Relaxed crystal structures

NaEuPt6B2 (P6/mmm), relaxed in r2SCAN:
{"group": "P6/mmm", "cell": {"a": 5.595, "c": 5.687}, "sites": [["Na", "1a", 0, 0, 0], ["Eu", "1b", 0, 0, 0.5], ["Pt", "6i", 0.5, 0, 0.2523], ["B", "2c", "1/3", "2/3", 0]]}

PtB (P63/mmc), relaxed in r2SCAN:
{"group": "P6_3/mmc", "cell": {"a": 3.214, "c": 5.227}, "sites": [["Pt", "2a", 0, 0, 0], ["B", "2c", "1/3", "2/3", 0.25]]}

EuB6 (Pm-3m), relaxed in r2SCAN:
{"group": "Pm-3m", "cell": {"a": 4.153}, "sites": [["Eu", "1a", 0, 0, 0], ["B", "6f", 0.2016, 0.5, 0.5]]}

Pt2B (Pnnm), relaxed in r2SCAN:
{"group": "Pnnm", "cell": {"a": 4.235, "b": 5.637, "c": 3.291}, "sites": [["B", "2a", 0, 0, 0], ["Pt", "4g", 0.254, 0.3352, 0]]}

PtB (P-3m1), relaxed in r2SCAN:
{"group": "P-3m1", "cell": {"a": 3.089, "c": 5.619}, "sites": [["B", "2d", "1/3", "2/3", 0.0874], ["Pt", "2d", "1/3", "2/3", 0.7072]]}

PtB2 (R-3m), relaxed in r2SCAN:
{"group": "R-3m", "cell": {"a": 2.955, "c": 25.069}, "sites": [["B", "6c", 0, 0, 0.0334], ["B", "6c", 0, 0, 0.2668], ["Pt", "6c", 0, 0, 0.1194]]}

PtB (P-3m1), relaxed in PBE:
{"group": "P-3m1", "cell": {"a": 3.101, "c": 5.653}, "sites": [["B", "2d", "1/3", "2/3", 0.0865], ["Pt", "2d", "1/3", "2/3", 0.7076]]}

PtB (P4/nmm), relaxed in r2SCAN:
{"group": "P4/nmm", "origin": 1, "cell": {"a": 3.042, "c": 5.045}, "sites": [["B", "2a", 0, 0, 0], ["Pt", "2c", 0, 0.5, 0.2929]]}

PtB (R-3m), relaxed in r2SCAN:
{"group": "R-3m", "cell": {"a": 3.079, "c": 17.012}, "sites": [["B", "6c", 0, 0, 0.362], ["Pt", "6c", 0, 0, 0.2363]]}

Pt2B (P-3m1), relaxed in PBE:
{"group": "P-3m1", "cell": {"a": 3.275, "c": 4.329}, "sites": [["B", "1a", 0, 0, 0], ["Pt", "2d", "1/3", "2/3", 0.2482]]}

PtB (P63/mmc), relaxed in r2SCAN:
{"group": "P6_3/mmc", "cell": {"a": 3.049, "c": 12.023}, "sites": [["Pt", "4f", "1/3", "2/3", 0.1388], ["B", "4f", "1/3", "2/3", 0.9586]]}

Pt3B2 (R-3c), relaxed in PBE:
{"group": "R-3c", "cell": {"a": 5.93, "c": 12.303}, "sites": [["B", "12c", 0, 0, 0.3495], ["Pt", "18e", 0.3236, 0, 0.25]]}

Pt4B (Pmma), relaxed in r2SCAN:
{"group": "Pmma", "cell": {"a": 10.996, "b": 2.77, "c": 4.751}, "sites": [["B", "2e", 0.25, 0, 0.2221], ["Pt", "4i", 0.1197, 0, 0.5442], ["Pt", "4j", 0.121, 0.5, 0.0344]]}
